Relaxed structures: In0.0625Al0.6875Ga0.25N/Al0.875Ga0.125N on AlN(0001)

Each layer is strained to the substrate's lattice, and an alloy is one quasirandom cell.

A superlattice of the two layers (Al37Ga9In2N48), relaxed in r2SCAN:
96
Lattice="6.204 0 0 -3.102 5.3728 0 0 0 30.3908" pbc="T T T"
N 1.636 0.809 0.564
N 4.565 0.81 0.556
N -0.002 3.715 0.595
N 3.102 3.621 0.653
In -0.003 1.789 1.34
Ga 3.101 1.78 1.283
Al -1.542 4.486 1.262
Al 1.54 4.486 1.257
N -1.548 4.527 3.176
N 1.547 4.527 3.171
N 3.102 1.749 3.264
N 0 1.756 3.448
Ga 3.1 3.594 3.85
Al 1.567 0.883 3.916
Al 4.636 0.881 3.913
Ga 0.001 3.618 3.904
N 1.562 0.885 5.812
N 4.641 0.882 5.805
N 3.1 3.588 5.811
N 0.002 3.596 5.852
Al -0.003 1.787 6.391
Al 3.104 1.795 6.403
Al -1.557 4.475 6.419
Al 1.556 4.477 6.427
N -0.034 1.813 8.298
N 3.136 1.825 8.286
N -1.561 4.433 8.294
N 1.56 4.472 8.311
Ga 1.562 0.892 8.906
Al 4.641 0.889 8.894
Al 0 3.598 8.908
Al 3.101 3.585 8.937
N 1.637 0.81 10.827
N 4.568 0.809 10.76
N -0.001 3.713 10.792
N 3.103 3.618 10.858
Ga 3.112 1.783 11.502
Al -1.541 4.474 11.478
Al 1.541 4.484 11.463
In -0.01 1.794 11.559
N -1.547 4.516 13.392
N 1.549 4.522 13.383
N 3.107 1.747 13.48
N 0 1.751 13.667
Al 1.57 0.876 14.122
Al 4.637 0.876 14.129
Ga 0.004 3.613 14.124
Ga 3.102 3.589 14.073
N 1.565 0.879 16.012
N 4.642 0.878 16.021
N 3.102 3.581 16.04
N 0.002 3.591 16.07
Al 0.002 1.776 16.596
Al 3.102 1.782 16.622
Al -1.552 4.478 16.637
Al 1.554 4.476 16.645
N 0.002 1.783 18.494
N 3.101 1.787 18.51
N -1.553 4.477 18.515
N 1.554 4.475 18.528
Al 1.55 0.893 19.111
Al 4.655 0.898 19.107
Al -0.004 3.574 19.1
Al 3.107 3.577 19.111
N 1.551 0.893 21.005
N 4.654 0.935 20.994
N -0.037 3.56 20.984
N 3.139 3.561 20.991
Al 0.004 1.791 21.605
Al 3.099 1.79 21.605
Al -1.55 4.477 21.611
Ga 1.55 4.473 21.612
N 0.035 1.812 23.492
N 3.068 1.81 23.492
N -1.55 4.478 23.511
N 1.55 4.44 23.553
Al 1.55 0.896 24.116
Ga 4.654 0.905 24.137
Al -0.007 3.578 24.126
Al 3.109 3.579 24.119
N 1.549 0.898 26.013
N -0.003 3.58 26.016
N 3.105 3.581 26.005
N 4.654 0.901 26.083
Al 0.007 1.798 26.639
Al 3.094 1.802 26.624
Al -1.555 4.476 26.61
Al 1.554 4.467 26.615
N 0.003 1.799 28.534
N 3.097 1.806 28.506
N -1.558 4.474 28.495
N 1.557 4.469 28.499
Al 1.563 0.889 29.093
Al 4.639 0.889 29.083
Al -0.001 3.603 29.108
Al 3.102 3.588 29.124

A superlattice of the two layers (Al38Ga9InN48), relaxed in r2SCAN:
96
Lattice="6.204 0 0 -3.102 5.3728 0 0 0 30.3908" pbc="T T T"
N -1.55 4.52 0.643
N 0 1.752 0.665
N 3.102 1.751 0.664
N 1.55 4.52 0.701
Al 1.55 0.899 1.3
Al 4.653 0.907 1.308
Ga -0.006 3.579 1.312
Ga 3.108 3.58 1.307
N 1.549 0.9 3.213
N 4.654 0.902 3.212
N -0.001 3.585 3.268
N 3.102 3.587 3.256
Al -0.003 1.792 3.837
Al 3.103 1.796 3.823
Al -1.555 4.483 3.833
Al 1.554 4.486 3.835
N -0.035 1.816 5.741
N 3.135 1.824 5.713
N -1.559 4.442 5.718
N 1.557 4.479 5.731
Ga 1.563 0.895 6.345
Al 4.639 0.891 6.331
Al 0 3.605 6.34
Al 3.1 3.59 6.36
N 4.564 0.812 8.201
N -0.003 3.718 8.231
N 1.634 0.814 8.27
N 3.101 3.622 8.292
Ga 3.108 1.788 8.946
Al -1.543 4.478 8.92
Al 1.54 4.487 8.906
In -0.015 1.8 9.005
N -1.547 4.517 10.842
N 1.549 4.523 10.834
N 3.106 1.749 10.932
N -0.001 1.753 11.117
Ga 3.101 3.591 11.53
Al 1.569 0.878 11.577
Al 4.637 0.878 11.585
Ga 0.003 3.614 11.579
N 1.565 0.879 13.475
N 4.642 0.878 13.482
N 0.002 3.591 13.534
N 3.102 3.582 13.505
Al 0.002 1.777 14.064
Al 3.102 1.782 14.09
Al -1.552 4.478 14.104
Al 1.554 4.477 14.113
N 0.003 1.782 15.971
N 3.101 1.786 15.984
N -1.553 4.477 15.99
N 1.554 4.474 16.003
Al 1.55 0.892 16.592
Al 4.656 0.897 16.587
Al -0.004 3.573 16.579
Al 3.107 3.576 16.59
N 1.551 0.891 18.494
N 4.654 0.933 18.482
N -0.036 3.558 18.471
N 3.14 3.559 18.477
Al 0.004 1.789 19.099
Al 3.099 1.789 19.099
Al -1.55 4.474 19.104
Ga 1.551 4.47 19.104
N 0.035 1.81 20.994
N 3.068 1.809 20.994
N -1.55 4.475 21.012
N 1.551 4.436 21.053
Al 1.552 0.892 21.621
Ga 4.654 0.901 21.641
Al -0.006 3.577 21.633
Al 3.11 3.577 21.632
N 1.551 0.894 23.522
N -0.002 3.578 23.532
N 3.105 3.578 23.531
N 4.654 0.895 23.593
Al 0.008 1.792 24.145
Al 3.095 1.792 24.145
Al -1.551 4.477 24.135
Al 1.552 4.467 24.145
N 0.007 1.791 26.036
N 3.096 1.791 26.035
N -1.551 4.479 26.032
N 1.551 4.472 26.044
Al 1.551 0.895 26.644
Al 4.654 0.899 26.627
Al -0.003 3.578 26.638
Al 3.106 3.578 26.639
N 1.551 0.897 28.542
N 4.653 0.938 28.518
N -0.035 3.559 28.53
N 3.137 3.56 28.531
Al -1.55 4.482 29.143
Ga 1.551 4.482 29.149
Al 0.001 1.786 29.151
Al 3.102 1.786 29.151
